Relaxed structures: F-43m GaAs(110) on Fm-3m PbSe(100)

5 cells of GaAs(110) on 6 of PbSe(100), with [1-11] along [01-3]; the film is strained by +3.2% and −2.7% in the plane and −0.6% along its normal. The learned potential PET-MAD placed the film on the substrate, for up to three pairs of terminations. DFT then relaxed up to 6 Å on each side of the interface, with the rest of the substrate held and the rest of the film rigid, and the same atoms of each slab alone.

The interface (60 As, 60 Ga, 48 Pb and 48 Se atoms), relaxed in r2SCAN+rVV10:
216
Lattice="4.3452 8.6904 0 -8.6904 8.6904 0 0 0 60.48" pbc="T T F"
Se -0.003 4.338 6.858
Pb -2.178 6.516 6.879
Pb 2.167 6.516 6.879
Se -4.348 8.683 6.858
Se -0.003 8.683 6.858
Pb -6.523 10.861 6.879
Pb -2.178 10.861 6.879
Pb 2.168 10.861 6.879
Se -4.348 13.028 6.858
Se -0.003 13.028 6.858
Pb -2.178 15.206 6.879
Se -4.348 17.373 6.858
Pb -0.003 4.345 9.756
Se -2.177 6.514 9.763
Se 2.168 6.514 9.763
Pb -4.349 8.69 9.756
Pb -0.004 8.69 9.756
Pb 4.342 8.69 9.756
Se -6.522 10.859 9.763
Se -2.177 10.859 9.763
Se 2.168 10.859 9.763
Pb -4.349 13.035 9.756
Pb -0.004 13.035 9.756
Se -2.177 15.204 9.763
Se 0 0 12.965
Pb -2.173 2.173 12.965
Se -4.345 4.345 12.965
Se 0 4.345 12.965
Pb -6.518 6.518 12.965
Pb -2.173 6.518 12.965
Pb 2.173 6.518 12.965
Se -4.345 8.69 12.965
Se 0 8.69 12.965
Pb -6.518 10.863 12.965
Pb -2.173 10.863 12.965
Se -4.345 13.036 12.965
Pb 0 0 16.038
Se -2.173 2.173 16.038
Pb -4.345 4.345 16.038
Pb 0 4.345 16.038
Se -6.518 6.518 16.038
Se -2.173 6.518 16.038
Se 2.173 6.518 16.038
Pb -4.345 8.69 16.038
Pb 0 8.69 16.038
Se -6.518 10.863 16.038
Se -2.173 10.863 16.038
Pb -4.345 13.036 16.038
Se 0 0 19.11
Pb -2.173 2.173 19.11
Se -4.345 4.345 19.11
Se 0 4.345 19.11
Pb -6.518 6.518 19.11
Pb -2.173 6.518 19.11
Pb 2.173 6.518 19.11
Se -4.345 8.69 19.11
Se 0 8.69 19.11
Pb -6.518 10.863 19.11
Pb -2.173 10.863 19.11
Se -4.345 13.036 19.11
Pb 0 0 22.183
Se -2.173 2.173 22.183
Pb -4.345 4.345 22.183
Pb 0 4.345 22.183
Se -6.518 6.518 22.183
Se -2.173 6.518 22.183
Se 2.173 6.518 22.183
Pb -4.345 8.69 22.183
Pb 0 8.69 22.183
Se -6.518 10.863 22.183
Se -2.173 10.863 22.183
Pb -4.345 13.036 22.183
Pb -2.17 10.849 25.168
Se 0.043 4.314 25.341
Pb -2.126 6.508 25.342
Se -4.274 8.686 25.311
Se -0.006 8.703 25.285
Pb 2.139 10.866 25.331
Pb -2.201 15.215 25.314
Se -0.019 0.032 25.375
Pb 2.188 6.523 25.396
Pb -6.463 10.857 25.373
Se -4.322 13.021 25.379
Se -0.044 13.041 25.399
Pb 0 4.309 28.248
Se -2.106 6.439 28.235
Se -6.524 6.602 28.153
Se 2.117 10.908 28.221
Pb -0.024 0.065 28.291
Pb -4.362 4.478 28.329
Pb -4.322 8.617 28.291
Se -6.457 10.822 28.297
Se 2.156 6.579 28.371
Pb 0.088 8.699 28.42
Pb -4.422 12.976 28.508
Se -2.256 10.912 29.117
As -0.475 2.539 31.328
As -3.191 7.839 31.329
As 0.32 9.507 31.393
As -5.722 13.044 31.394
As -2.263 14.721 31.383
Ga -2.073 10.019 31.46
Ga -2.789 2.794 31.915
Ga 0.658 4.544 31.995
Ga -5.452 8.025 32.029
Ga -4.535 15.014 32.047
Ga -2.593 6.664 33.41
As -2.731 11.369 33.439
Ga 0.059 1.456 33.496
As -3.64 4.451 33.483
As -0.185 6.198 33.522
Ga 0.902 8.377 33.468
Ga -5.104 11.844 33.464
Ga -1.714 13.572 33.488
As 3.306 7.968 33.564
As -6.251 9.692 33.559
As -0.593 2.71 35.502
Ga -2.991 3.155 35.495
Ga 0.499 4.888 35.513
As -3.178 7.904 35.474
Ga -5.574 8.355 35.525
As 0.28 9.65 35.486
Ga -2.12 10.108 35.466
As -5.789 13.12 35.475
As -2.31 14.857 35.503
Ga -4.707 15.308 35.526
Ga 0.059 1.416 37.479
As -3.627 4.444 37.478
As -0.151 6.183 37.478
Ga -2.548 6.63 37.479
As 3.325 7.921 37.478
Ga 0.928 8.368 37.479
As -6.234 9.659 37.478
As -2.758 11.397 37.478
Ga -5.155 11.845 37.479
Ga -1.679 13.583 37.479
As -0.585 2.707 39.464
Ga -2.982 3.154 39.464
Ga 0.494 4.892 39.464
As -3.192 7.921 39.464
Ga -5.589 8.368 39.464
As 0.284 9.659 39.464
Ga -2.113 10.107 39.464
As -5.8 13.135 39.464
As -2.323 14.873 39.464
Ga -4.72 15.321 39.464
Ga 0.059 1.416 41.45
As -3.627 4.444 41.449
As -0.151 6.183 41.449
Ga -2.548 6.63 41.45
As 3.325 7.921 41.449
Ga 0.928 8.368 41.45
As -6.234 9.659 41.449
As -2.758 11.397 41.449
Ga -5.155 11.845 41.45
Ga -1.679 13.583 41.45
As -0.585 2.707 43.435
Ga -2.982 3.154 43.435
Ga 0.494 4.892 43.435
As -3.192 7.921 43.435
Ga -5.589 8.368 43.435
As 0.284 9.659 43.435
Ga -2.113 10.107 43.435
As -5.8 13.135 43.435
As -2.323 14.873 43.435
Ga -4.72 15.321 43.435
Ga 0.059 1.416 45.421
As -3.627 4.444 45.42
As -0.151 6.183 45.42
Ga -2.548 6.63 45.421
As 3.325 7.921 45.42
Ga 0.928 8.368 45.421
As -6.234 9.659 45.42
As -2.758 11.397 45.42
Ga -5.155 11.845 45.421
Ga -1.679 13.583 45.421
As -0.585 2.707 47.406
Ga -2.982 3.154 47.406
Ga 0.494 4.892 47.406
As -3.192 7.921 47.406
Ga -5.589 8.368 47.406
As 0.284 9.659 47.406
Ga -2.113 10.107 47.406
As -5.8 13.135 47.406
As -2.323 14.873 47.406
Ga -4.72 15.321 47.406
Ga 0.065 1.407 49.375
As -3.617 4.426 49.403
As -0.141 6.164 49.403
Ga -2.542 6.621 49.375
As 3.335 7.902 49.403
Ga 0.934 8.359 49.375
As -6.224 9.64 49.403
As -2.748 11.378 49.403
Ga -5.149 11.835 49.375
Ga -1.673 13.573 49.375
As -0.592 2.721 51.36
As -3.199 7.935 51.36
As 0.277 9.673 51.36
As -5.806 13.149 51.36
As -2.33 14.887 51.36
Ga -2.99 3.173 51.457
Ga 0.486 4.911 51.457
Ga -5.597 8.387 51.457
Ga -2.121 10.125 51.457
Ga -4.728 15.339 51.457
Ga 0.239 1.055 52.904
Ga -2.368 6.27 52.904
Ga 1.108 8.008 52.904
Ga -4.976 11.484 52.904
Ga -1.499 13.222 52.904
As -3.557 4.301 53.581
As -0.081 6.04 53.581
As 3.395 7.778 53.581
As -6.165 9.516 53.581
As -2.688 11.254 53.581

The strained slab of F-43m GaAs(110) alone (60 As and 60 Ga atoms), relaxed in r2SCAN+rVV10:
120
Lattice="4.3452 8.6904 0 -8.6904 8.6904 0 0 0 35.84" pbc="T T F"
As -0.499 2.559 6.782
As -3.106 7.772 6.78
As 0.369 9.511 6.782
As -5.713 12.986 6.781
As -2.239 14.726 6.781
Ga -2.786 2.79 7.46
Ga 0.69 4.528 7.46
Ga -5.394 8.005 7.46
Ga -1.919 9.742 7.46
Ga -4.527 14.957 7.46
Ga 0.067 1.43 8.907
Ga -2.54 6.644 8.906
Ga 0.937 8.382 8.907
Ga -5.148 11.858 8.907
Ga -1.67 13.597 8.906
As -3.617 4.454 9.004
As -0.142 6.192 9.004
As 3.335 7.931 9.004
As -6.225 9.667 9.004
As -2.748 11.407 9.005
As -0.559 2.683 10.96
Ga -2.961 3.14 10.988
Ga 0.515 4.878 10.988
As -3.167 7.897 10.96
Ga -5.568 8.355 10.988
As 0.31 9.635 10.96
Ga -2.092 10.093 10.988
As -5.773 13.112 10.961
As -2.297 14.85 10.96
Ga -4.699 15.307 10.988
Ga 0.075 1.412 12.958
As -3.611 4.44 12.957
As -0.135 6.178 12.957
Ga -2.532 6.626 12.958
As 3.341 7.917 12.957
Ga 0.944 8.364 12.958
As -6.218 9.655 12.957
As -2.742 11.393 12.957
Ga -5.139 11.841 12.958
Ga -1.663 13.579 12.958
As -0.569 2.702 14.943
Ga -2.966 3.15 14.943
Ga 0.51 4.888 14.943
As -3.176 7.917 14.943
Ga -5.574 8.364 14.943
As 0.3 9.655 14.943
Ga -2.097 10.102 14.943
As -5.784 13.131 14.943
As -2.308 14.869 14.943
Ga -4.705 15.317 14.943
Ga 0.075 1.412 16.929
As -3.611 4.44 16.928
As -0.135 6.178 16.928
Ga -2.532 6.626 16.929
As 3.341 7.917 16.928
Ga 0.944 8.364 16.929
As -6.218 9.655 16.928
As -2.742 11.393 16.928
Ga -5.139 11.841 16.929
Ga -1.663 13.579 16.929
As -0.569 2.702 18.914
Ga -2.966 3.15 18.914
Ga 0.51 4.888 18.914
As -3.176 7.917 18.914
Ga -5.574 8.364 18.914
As 0.3 9.655 18.914
Ga -2.097 10.102 18.914
As -5.784 13.131 18.914
As -2.308 14.869 18.914
Ga -4.705 15.317 18.914
Ga 0.075 1.412 20.9
As -3.611 4.44 20.899
As -0.135 6.178 20.899
Ga -2.532 6.626 20.9
As 3.341 7.917 20.899
Ga 0.944 8.364 20.9
As -6.218 9.655 20.899
As -2.742 11.393 20.899
Ga -5.139 11.841 20.9
Ga -1.663 13.579 20.9
As -0.569 2.702 22.885
Ga -2.966 3.15 22.885
Ga 0.51 4.888 22.885
As -3.176 7.917 22.885
Ga -5.574 8.364 22.885
As 0.3 9.655 22.885
Ga -2.097 10.102 22.885
As -5.784 13.131 22.885
As -2.308 14.869 22.885
Ga -4.705 15.317 22.885
Ga 0.081 1.403 24.854
As -3.601 4.422 24.882
As -0.125 6.16 24.882
Ga -2.526 6.617 24.854
As 3.351 7.898 24.882
Ga 0.95 8.355 24.854
As -6.208 9.636 24.882
As -2.732 11.374 24.882
Ga -5.133 11.831 24.854
Ga -1.657 13.569 24.854
As -0.576 2.717 26.839
As -3.183 7.931 26.839
As 0.293 9.669 26.839
As -5.79 13.145 26.839
As -2.314 14.883 26.839
Ga -2.974 3.169 26.936
Ga 0.502 4.907 26.936
Ga -5.581 8.383 26.936
Ga -2.105 10.121 26.936
Ga -4.712 15.335 26.936
Ga 0.255 1.051 28.383
Ga -2.353 6.265 28.383
Ga 1.124 8.003 28.383
Ga -4.96 11.48 28.383
Ga -1.484 13.218 28.383
As -3.542 4.297 29.06
As -0.065 6.035 29.06
As 3.411 7.774 29.06
As -6.149 9.512 29.06
As -2.672 11.25 29.06
